Relaxed point defects in Ag2ZnSnS4 (I-4)

Each is one defect in a periodic cell, named by the atoms that it adds and removes. Nearby atoms may have rearranged, and its site needn't be the most stable one. Unless it was free, the lattice is the bulk crystal's, which may come from another functional.

One Ag vacancy (Ag15S32Sn8Zn8), relaxed in r2SCAN:
63
Lattice="-11.6356 0 0 0 -11.6356 0 5.8178 5.8178 10.8617" pbc="T T T"
Ag -11.577 -11.561 0.073
Sn -8.754 -8.752 0.056
Sn -2.882 -8.701 0.056
Ag -0.058 -5.893 0.073
S -4.223 -10.222 1.398
S -7.413 -7.231 1.398
S -10.035 -4.407 1.387
S -4.208 -4.397 1.394
S -7.428 -1.421 1.394
S -1.601 -1.411 1.387
S -10.082 -10.115 1.51
S -1.553 -7.339 1.51
Ag -5.818 -8.727 2.73
Zn -2.874 -5.846 2.68
Ag -5.818 -2.909 2.715
Ag 0 -2.909 2.701
Zn -8.761 0.028 2.68
Zn -8.755 -5.853 2.751
Zn -2.881 0.035 2.751
S 1.388 -7.173 3.921
S -1.388 1.356 3.921
S -4.32 -7.126 4.044
S -7.306 -4.519 4.037
S -1.495 -4.504 4.033
S -4.33 -1.299 4.037
S 1.495 -1.314 4.033
S -7.316 1.308 4.044
Ag 2.834 -8.668 5.358
Sn -5.816 -5.827 5.433
Sn 0.026 -5.845 5.375
Ag -2.908 -2.908 5.439
Ag 2.908 -2.91 5.439
Sn -5.82 0.009 5.433
Sn -0.026 0.027 5.375
Ag -2.834 2.85 5.358
S -7.14 -7.319 6.815
S -1.307 -7.294 6.809
S -4.518 -4.333 6.839
S 1.294 -4.344 6.817
S -7.118 -1.484 6.839
S -1.294 -1.474 6.817
S -4.496 1.501 6.815
S 1.307 1.476 6.809
Ag 2.911 -5.808 8.141
Zn 0 -2.909 8.146
Ag -2.911 -0.01 8.141
Zn -5.818 2.909 8.146
Zn 0 2.909 8.113
Ag -2.899 -5.82 8.151
Zn -5.818 -2.909 8.179
Ag 2.899 0.002 8.151
S -1.435 -4.203 9.475
S 4.385 -4.216 9.483
S -4.385 -1.601 9.483
S 1.435 -1.615 9.475
S -1.425 1.609 9.454
S 4.41 1.587 9.478
S -4.41 4.231 9.478
S 1.425 4.209 9.454
Ag -0.001 -5.817 10.854
Ag 0.001 -0.001 10.854
Sn -2.918 2.907 10.859
Sn 2.918 2.911 10.859
